Relaxed structures from a DFT study of Si2H6 adsorbed on W(110)

They can include metastable forms and reference structures, such as a clean host or a free molecule. Learned potentials proposed many of the starting structures, and made any amorphous part.

A slab (H6Si2W64), relaxed in rev-vdW-DF2 with the first 32 atoms held:
72
Lattice="10.9878 0 0 -3.6626 10.3594 0 0 0 25" pbc="T T F"
W 0 0 6
W 2.747 0 6
W 5.494 0 6
W 8.241 0 6
W -0.916 2.59 6
W 1.831 2.59 6
W 4.578 2.59 6
W 7.325 2.59 6
W -1.831 5.18 6
W 0.916 5.18 6
W 3.663 5.18 6
W 6.41 5.18 6
W -2.747 7.769 6
W 0 7.769 6
W 2.747 7.769 6
W 5.494 7.769 6
W 0.916 1.295 8.243
W 3.663 1.295 8.243
W 6.41 1.295 8.243
W 9.156 1.295 8.243
W 0 3.885 8.243
W 2.747 3.885 8.243
W 5.494 3.885 8.243
W 8.241 3.885 8.243
W -0.916 6.475 8.243
W 1.831 6.475 8.243
W 4.578 6.475 8.243
W 7.325 6.475 8.243
W -1.831 9.064 8.243
W 0.916 9.064 8.243
W 3.663 9.064 8.243
W 6.41 9.064 8.243
W 2.742 0.003 10.489
W 8.229 0.009 10.476
W 10.978 0.005 10.501
W -0.915 2.613 10.479
W 1.832 2.59 10.49
W 4.587 2.567 10.489
W 7.322 2.588 10.497
W -1.817 5.2 10.469
W 0.923 5.18 10.494
W 3.677 5.167 10.497
W 6.422 5.178 10.487
W 2.741 7.75 10.467
W -0.01 7.773 10.498
W 5.482 7.775 10.492
W 8.232 7.777 10.491
W 1.833 10.329 10.482
W -0.916 6.482 12.645
W 1.827 6.475 12.643
W 7.314 6.498 12.639
W 0.897 9.076 12.643
W 0.93 1.298 12.664
W 3.651 1.295 12.661
W 6.376 1.292 12.736
W 9.213 1.29 12.719
W 0.018 3.889 12.655
W 2.725 3.883 12.668
W 5.438 3.926 12.737
W 8.273 3.91 12.689
W 4.578 6.469 12.661
W 3.653 9.032 12.707
W 6.433 9.048 12.665
W -1.84 9.075 12.67
H 9.343 1.188 14.541
H 8.258 3.84 14.54
H 3.754 8.849 14.515
Si 7.857 0.211 14.585
Si 6.804 2.936 14.608
H 5.485 4.081 14.579
H 7.922 0.165 16.073
H 6.856 2.877 16.1

A slab (H6Si2W64), relaxed in rev-vdW-DF2 with the first 32 atoms held:
72
Lattice="10.9878 0 0 -3.6626 10.3594 0 0 0 25" pbc="T T F"
W 0 0 6
W 2.747 0 6
W 5.494 0 6
W 8.241 0 6
W -0.916 2.59 6
W 1.831 2.59 6
W 4.578 2.59 6
W 7.325 2.59 6
W -1.831 5.18 6
W 0.916 5.18 6
W 3.663 5.18 6
W 6.41 5.18 6
W -2.747 7.769 6
W 0 7.769 6
W 2.747 7.769 6
W 5.494 7.769 6
W 0.916 1.295 8.243
W 3.663 1.295 8.243
W 6.41 1.295 8.243
W 9.156 1.295 8.243
W 0 3.885 8.243
W 2.747 3.885 8.243
W 5.494 3.885 8.243
W 8.241 3.885 8.243
W -0.916 6.475 8.243
W 1.831 6.475 8.243
W 4.578 6.475 8.243
W 7.325 6.475 8.243
W -1.831 9.064 8.243
W 0.916 9.064 8.243
W 3.663 9.064 8.243
W 6.41 9.064 8.243
W 2.745 0.002 10.486
W 8.234 0.005 10.474
W 10.981 0.004 10.497
W -0.897 2.603 10.468
W 1.839 2.587 10.487
W 4.59 2.582 10.495
W 7.338 2.59 10.493
W 0.916 5.179 10.497
W 3.667 5.174 10.487
W 6.407 5.181 10.486
W 9.151 5.186 10.495
W 2.74 7.748 10.468
W -0.008 7.772 10.495
W 5.488 7.774 10.497
W 8.234 7.774 10.493
W 1.836 10.347 10.493
W 0.006 3.89 12.646
W 8.236 3.911 12.642
W 1.828 6.467 12.646
W 0.889 9.06 12.642
W 0.938 1.292 12.66
W 3.649 1.292 12.668
W 6.349 1.337 12.722
W 9.192 1.319 12.697
W 2.752 3.881 12.656
W 5.492 3.899 12.668
W -0.92 6.477 12.665
W 4.589 6.455 12.66
W 7.319 6.49 12.666
W 3.652 9.023 12.697
W -1.848 9.066 12.666
W 6.422 9.056 12.68
H 9.043 1.599 14.49
H 3.347 9.067 14.491
Si 7.876 0.259 14.582
H 6.448 1.268 14.584
Si 8.107 0.095 16.907
H 5.64 9.614 17.206
H 8.291 1.461 17.479
H 3.221 9.82 17.479
